Relaxed structures: P6/mmm TiB2(10-12) on P63/mmc Mg(10-11)

4 cells of TiB2(10-12) on 4 of Mg(10-11), with [1-210] along [2-1-1-3]; the film is strained by +1.1% and −1.5% in the plane and +0.2% along its normal. The learned potential PET-MAD placed the film on the substrate, for up to three pairs of terminations. DFT then relaxed up to 6 Å on each side of the interface, with the rest of the substrate held and the rest of the film rigid, and the same atoms of each slab alone.

The interface (64 B, 40 Mg and 32 Ti atoms), relaxed in r2SCAN+rVV10:
136
Lattice="1.5709 5.9012 0 -10.9962 5.9012 0 0 0 35.84" pbc="T T F"
Mg 0.004 1.499 7.006
Mg -7.851 7.4 7.006
Mg -4.709 7.4 7.006
Mg -1.567 7.4 7.006
Mg -6.28 4.687 7.352
Mg -3.138 4.687 7.352
Mg 0.004 4.687 7.352
Mg -7.851 10.588 7.352
Mg -4.709 2.832 9.389
Mg -1.567 2.832 9.389
Mg -9.421 8.733 9.389
Mg -6.28 8.733 9.389
Mg 0.001 0.087 9.81
Mg -7.853 5.988 9.81
Mg -4.711 5.988 9.81
Mg -1.57 5.988 9.81
Mg -6.284 4.136 11.817
Mg -3.142 4.136 11.817
Mg 0 4.136 11.817
Mg -7.854 10.037 11.817
Mg -1.571 1.394 12.219
Mg -9.425 7.295 12.219
Mg -6.284 7.295 12.219
Mg -3.142 7.295 12.219
Mg -4.737 5.687 14.192
Mg -9.461 11.246 14.209
Mg -7.862 5.424 14.453
Mg -1.562 5.476 14.532
Mg 0.018 2.603 14.589
Mg -3.019 2.743 14.553
Mg -7.609 8.469 14.648
Mg -4.574 8.828 14.591
Mg -9.723 6.471 16.705
Mg -3.09 7.54 16.744
Mg -3.954 4.66 16.752
Mg -9.226 9.484 16.759
Mg -1.355 2.656 17.728
Mg -7.234 4.102 17.699
Mg -6.429 7.044 17.673
Mg -0.552 5.613 17.762
B -4.908 3.498 18.54
B -4.129 6.448 18.528
B -10.012 7.979 18.532
B -9.219 10.938 18.537
B -0.1 0.782 18.915
B 0.682 3.733 18.924
B -5.218 5.157 18.9
B -4.426 8.109 18.899
Ti -3.043 4.635 19.45
Ti -8.928 6.119 19.436
Ti -8.148 9.066 19.425
Ti -2.255 7.588 19.45
B -1.567 1.131 19.793
B -0.784 4.081 19.797
B -6.675 5.541 19.78
B -5.891 8.492 19.77
B -1.89 2.784 20.246
B -7.781 4.25 20.229
B -1.104 5.734 20.248
B -6.996 7.2 20.226
Ti 0.334 2.228 20.755
Ti -5.563 3.691 20.754
Ti 1.121 5.18 20.757
Ti -4.775 6.643 20.751
B -3.307 3.133 21.215
B -2.522 6.084 21.214
B -8.41 7.561 21.202
B -7.625 10.511 21.202
B -8.739 9.219 21.65
B -3.638 4.79 21.657
B -9.525 6.269 21.651
B -2.853 7.741 21.658
Ti -2.193 1.284 22.104
Ti -1.407 4.235 22.105
Ti -7.298 5.707 22.097
Ti -6.513 8.656 22.093
B 0.041 0.725 22.58
B 0.827 3.676 22.58
B -5.068 5.148 22.581
B -4.283 8.098 22.581
B -0.279 2.381 23.026
B -6.173 3.854 23.024
B 0.506 5.332 23.026
B -5.388 6.804 23.024
Ti -3.944 3.296 23.488
Ti -3.158 6.246 23.489
Ti -9.046 7.722 23.485
Ti -8.261 10.672 23.484
B -1.704 2.735 23.951
B -7.595 4.21 23.951
B -0.919 5.686 23.951
B -6.81 7.161 23.951
B -2.022 4.39 24.397
B -7.912 5.866 24.397
B -1.236 7.341 24.397
B -7.127 8.816 24.397
Ti -0.581 0.882 24.866
Ti 0.205 3.833 24.866
Ti -5.686 5.308 24.866
Ti -4.901 8.258 24.866
B -3.445 4.747 25.323
B -9.336 6.222 25.323
B -2.66 7.698 25.323
B -8.551 9.173 25.323
B -4.559 3.454 25.758
B -3.773 6.404 25.758
B -9.664 7.88 25.758
B -8.879 10.83 25.758
Ti -2.318 2.892 26.206
Ti -1.533 5.842 26.206
Ti -7.424 7.317 26.206
Ti -6.638 10.268 26.206
B -0.093 2.334 26.706
B -5.984 3.809 26.706
B 0.693 5.284 26.706
B -5.198 6.759 26.706
B -1.206 1.04 27.168
B -0.421 3.991 27.168
B -6.312 5.466 27.168
B -5.526 8.417 27.168
Ti -4.044 4.899 27.582
Ti -9.934 6.374 27.582
Ti -3.258 7.849 27.582
Ti -9.149 9.325 27.582
B -1.873 4.356 28.215
B -7.763 5.831 28.215
B -1.087 7.306 28.215
B -6.978 8.781 28.215
B -2.968 3.061 28.455
B -2.183 6.012 28.455
B -8.073 7.487 28.455
B -7.288 10.438 28.455
Ti -0.706 2.483 28.882
Ti -6.597 3.958 28.882
Ti 0.079 5.433 28.882
Ti -5.811 6.909 28.882

The strained slab of P6/mmm TiB2(10-12) alone (64 B and 32 Ti atoms), relaxed in r2SCAN+rVV10:
96
Lattice="1.5709 5.9012 0 -10.9962 5.9012 0 0 0 24" pbc="T T F"
B -4.804 3.52 6.911
B -4.019 6.471 6.911
B -9.91 7.946 6.911
B -9.124 10.897 6.911
B -0.03 0.754 7.213
B 0.755 3.704 7.213
B -5.136 5.18 7.213
B -4.35 8.13 7.213
Ti -3.008 4.636 7.585
Ti -8.899 6.111 7.585
Ti -2.222 7.586 7.585
Ti -8.113 9.062 7.585
B -1.529 1.123 8.012
B -0.744 4.074 8.012
B -6.634 5.549 8.012
B -5.849 8.5 8.012
B -1.857 2.78 8.435
B -7.748 4.255 8.435
B -1.072 5.73 8.435
B -6.962 7.206 8.435
Ti 0.338 2.231 8.997
Ti -5.553 3.706 8.997
Ti 1.123 5.182 8.997
Ti -4.768 6.657 8.997
B -3.282 3.136 9.404
B -2.497 6.086 9.404
B -8.387 7.562 9.404
B -7.602 10.512 9.404
B -3.609 4.794 9.87
B -9.499 6.269 9.87
B -2.823 7.744 9.87
B -8.714 9.22 9.87
Ti -2.168 1.286 10.32
Ti -1.383 4.236 10.32
Ti -7.274 5.712 10.32
Ti -6.488 8.662 10.32
B 0.064 0.726 10.796
B 0.849 3.677 10.796
B -5.042 5.152 10.796
B -4.256 8.103 10.797
B -0.258 2.382 11.245
B -6.149 3.858 11.245
B 0.528 5.333 11.245
B -5.363 6.808 11.245
Ti -3.914 3.297 11.704
Ti -3.128 6.248 11.704
Ti -9.019 7.723 11.704
Ti -8.234 10.674 11.704
B -1.684 2.738 12.17
B -7.575 4.213 12.17
B -0.899 5.689 12.17
B -6.79 7.164 12.17
B -2.002 4.393 12.615
B -7.893 5.869 12.615
B -1.216 7.344 12.615
B -7.107 8.819 12.615
Ti -0.561 0.885 13.084
Ti 0.224 3.836 13.084
Ti -5.666 5.311 13.084
Ti -4.881 8.262 13.084
B -3.425 4.75 13.541
B -9.316 6.226 13.541
B -2.64 7.701 13.541
B -8.531 9.176 13.541
B -4.539 3.457 13.976
B -3.753 6.408 13.976
B -9.644 7.883 13.976
B -8.859 10.833 13.976
Ti -2.298 2.895 14.424
Ti -1.513 5.845 14.424
Ti -7.404 7.321 14.424
Ti -6.618 10.271 14.424
B -0.073 2.337 14.924
B -5.964 3.812 14.924
B 0.713 5.287 14.924
B -5.178 6.763 14.924
B -1.186 1.044 15.386
B -0.401 3.994 15.386
B -6.292 5.47 15.386
B -5.506 8.42 15.386
Ti -4.024 4.902 15.8
Ti -9.915 6.377 15.8
Ti -3.238 7.853 15.8
Ti -9.129 9.328 15.8
B -1.853 4.359 16.433
B -7.744 5.834 16.433
B -1.067 7.309 16.433
B -6.958 8.785 16.433
B -2.948 3.064 16.673
B -2.163 6.015 16.673
B -8.053 7.49 16.673
B -7.268 10.441 16.673
Ti -0.686 2.486 17.1
Ti -6.577 3.961 17.1
Ti 0.099 5.436 17.1
Ti -5.791 6.912 17.1

The interface (64 B, 40 Mg and 32 Ti atoms), relaxed in r2SCAN+rVV10:
136
Lattice="1.5709 5.9012 0 -10.9962 5.9012 0 0 0 35.84" pbc="T T F"
Mg 0.004 1.499 6.974
Mg -7.851 7.4 6.974
Mg -4.709 7.4 6.974
Mg -1.567 7.4 6.974
Mg -6.28 4.687 7.32
Mg -3.138 4.687 7.32
Mg 0.004 4.687 7.32
Mg -7.851 10.588 7.32
Mg -4.709 2.832 9.357
Mg -1.567 2.832 9.357
Mg -9.421 8.733 9.357
Mg -6.28 8.733 9.357
Mg 0.001 0.087 9.778
Mg -7.853 5.988 9.778
Mg -4.711 5.988 9.778
Mg -1.57 5.988 9.778
Mg -6.284 4.136 11.785
Mg -3.142 4.136 11.785
Mg 0 4.136 11.785
Mg -7.854 10.037 11.785
Mg -1.571 1.394 12.187
Mg -9.425 7.295 12.187
Mg -6.284 7.295 12.187
Mg -3.142 7.295 12.187
Mg -4.771 5.42 14.111
Mg -7.932 5.179 14.236
Mg -9.386 11.294 14.215
Mg -1.667 5.741 14.304
Mg 0.185 2.728 14.449
Mg -2.958 2.958 14.557
Mg -7.743 8.323 14.598
Mg -4.469 8.453 15.165
Mg -1.256 1.142 16.368
Mg -6.465 6.194 16.538
Mg -1.022 4.287 16.772
Mg -9.183 9.593 16.923
Mg -3.682 5.133 17.038
Mg -9.37 6.513 17.056
Mg -6.442 9.482 17.18
Mg -2.285 7.878 17.294
Ti -5.736 4.063 18.726
Ti -4.955 7.081 18.726
Ti 0.018 2.546 18.761
Ti 0.805 5.55 18.769
B -7.948 10.836 19.019
B -3.564 3.521 19.119
B -2.787 6.449 19.127
B -8.735 7.916 19.057
B -9.805 6.603 19.45
B -9.041 9.561 19.441
B -3.876 5.17 19.488
B -3.075 8.116 19.518
Ti -7.598 6.08 19.976
Ti -6.815 9.028 20.035
Ti -2.474 1.65 20.077
Ti -1.698 4.606 20.058
B -5.346 5.537 20.432
B -0.253 1.075 20.47
B 0.527 4.03 20.458
B -4.556 8.488 20.455
B -0.577 2.742 20.924
B -6.459 4.242 20.885
B 0.206 5.689 20.927
B -5.676 7.187 20.885
Ti -8.548 11.03 21.35
Ti -4.221 3.676 21.38
Ti -3.439 6.623 21.381
Ti -9.335 8.08 21.355
B -7.89 4.586 21.818
B -7.106 7.531 21.82
B -1.999 3.106 21.855
B -1.216 6.056 21.857
B -3.108 1.814 22.303
B -2.324 4.765 22.299
B -8.213 6.238 22.269
B -7.428 9.188 22.276
Ti -0.87 1.248 22.747
Ti -0.085 4.199 22.747
Ti -5.978 5.684 22.733
Ti -5.193 8.635 22.736
B -3.751 5.122 23.214
B -9.636 6.59 23.201
B -2.965 8.073 23.213
B -8.851 9.542 23.203
B -4.855 3.827 23.657
B -4.07 6.778 23.657
B -9.956 8.247 23.652
B -9.171 11.198 23.653
Ti -2.627 3.266 24.122
Ti -8.518 4.742 24.122
Ti -1.842 6.217 24.122
Ti -7.732 7.692 24.122
B -0.391 2.706 24.573
B -6.281 4.182 24.573
B 0.395 5.657 24.573
B -5.496 7.132 24.573
B -1.496 1.411 25.027
B -0.711 4.362 25.027
B -6.601 5.837 25.027
B -5.816 8.788 25.027
Ti -4.369 5.277 25.495
Ti -10.26 6.753 25.495
Ti -3.583 8.228 25.495
Ti -9.474 9.703 25.495
B -2.927 1.768 25.947
B -2.141 4.719 25.947
B -8.032 6.194 25.947
B -7.247 9.145 25.947
B -3.257 3.427 26.399
B -2.471 6.377 26.399
B -8.362 7.853 26.399
B -7.577 10.803 26.399
Ti -0.982 2.856 26.828
Ti -6.873 4.331 26.828
Ti -0.197 5.806 26.828
Ti -6.088 7.282 26.828
B -4.686 3.785 27.381
B -3.901 6.735 27.381
B -9.791 8.211 27.381
B -9.006 11.161 27.381
B 0.096 1.015 27.815
B 0.881 3.966 27.815
B -5.01 5.441 27.815
B -4.224 8.391 27.815
Ti -3.512 1.922 28.234
Ti -2.726 4.872 28.234
Ti -8.617 6.348 28.234
Ti -7.832 9.298 28.234
B -1.391 1.383 28.645
B -0.605 4.334 28.645
B -6.496 5.809 28.645
B -5.711 8.759 28.645
B -1.735 3.046 28.929
B -7.626 4.521 28.929
B -0.95 5.996 28.929
B -6.841 7.472 28.929

The strained slab of P6/mmm TiB2(10-12) alone (64 B and 32 Ti atoms), relaxed in r2SCAN+rVV10:
96
Lattice="1.5709 5.9012 0 -10.9962 5.9012 0 0 0 24" pbc="T T F"
Ti 0.095 2.585 6.915
Ti -5.796 4.061 6.915
Ti 0.88 5.536 6.915
Ti -5.011 7.011 6.915
B -3.583 3.493 7.317
B -2.797 6.443 7.317
B -8.688 7.919 7.317
B -7.903 10.87 7.317
B -3.871 5.145 7.581
B -9.762 6.62 7.581
B -3.086 8.095 7.581
B -8.977 9.571 7.581
Ti -2.48 1.651 8.192
Ti -1.695 4.601 8.192
Ti -7.586 6.077 8.192
Ti -6.8 9.027 8.192
B -0.231 1.087 8.603
B 0.554 4.038 8.603
B -5.337 5.513 8.603
B -4.551 8.463 8.603
B -0.562 2.747 9.062
B -6.453 4.222 9.062
B 0.223 5.697 9.062
B -5.667 7.173 9.062
Ti -4.223 3.663 9.56
Ti -3.438 6.613 9.56
Ti -9.329 8.088 9.56
Ti -8.543 11.039 9.56
B -1.992 3.103 10.002
B -7.882 4.578 10.002
B -1.206 6.054 10.002
B -7.097 7.529 10.002
B -3.095 1.808 10.455
B -2.31 4.758 10.455
B -8.201 6.234 10.455
B -7.415 9.184 10.455
Ti -0.859 1.248 10.905
Ti -0.074 4.198 10.905
Ti -5.965 5.673 10.905
Ti -5.179 8.624 10.905
B -3.731 5.113 11.383
B -9.622 6.588 11.383
B -2.946 8.063 11.383
B -8.836 9.539 11.383
B -4.836 3.818 11.826
B -4.051 6.769 11.826
B -9.942 8.244 11.826
B -9.156 11.195 11.826
Ti -2.609 3.26 12.294
Ti -8.5 4.735 12.294
Ti -1.823 6.21 12.294
Ti -7.714 7.686 12.294
B -0.372 2.7 12.745
B -6.263 4.175 12.745
B 0.413 5.651 12.745
B -5.478 7.126 12.745
B -1.478 1.405 13.198
B -0.692 4.355 13.198
B -6.583 5.831 13.198
B -5.798 8.781 13.198
Ti -4.351 5.271 13.667
Ti -10.241 6.746 13.667
Ti -3.565 8.221 13.667
Ti -9.456 9.697 13.667
B -2.909 1.762 14.118
B -2.123 4.712 14.118
B -8.014 6.188 14.118
B -7.228 9.138 14.118
B -3.238 3.42 14.57
B -2.453 6.371 14.57
B -8.344 7.846 14.57
B -7.558 10.797 14.57
Ti -0.964 2.849 14.999
Ti -6.855 4.324 14.999
Ti -0.178 5.8 14.999
Ti -6.069 7.275 14.999
B -4.668 3.778 15.552
B -3.882 6.729 15.552
B -9.773 8.204 15.552
B -8.988 11.155 15.552
B 0.114 1.008 15.986
B 0.9 3.959 15.986
B -4.991 5.434 15.986
B -4.206 8.385 15.986
Ti -3.494 1.915 16.405
Ti -2.708 4.866 16.405
Ti -8.599 6.341 16.405
Ti -7.814 9.292 16.405
B -1.372 1.377 16.817
B -0.587 4.327 16.817
B -6.478 5.802 16.817
B -5.692 8.753 16.817
B -1.717 3.039 17.1
B -7.608 4.515 17.1
B -0.931 5.99 17.1
B -6.822 7.465 17.1
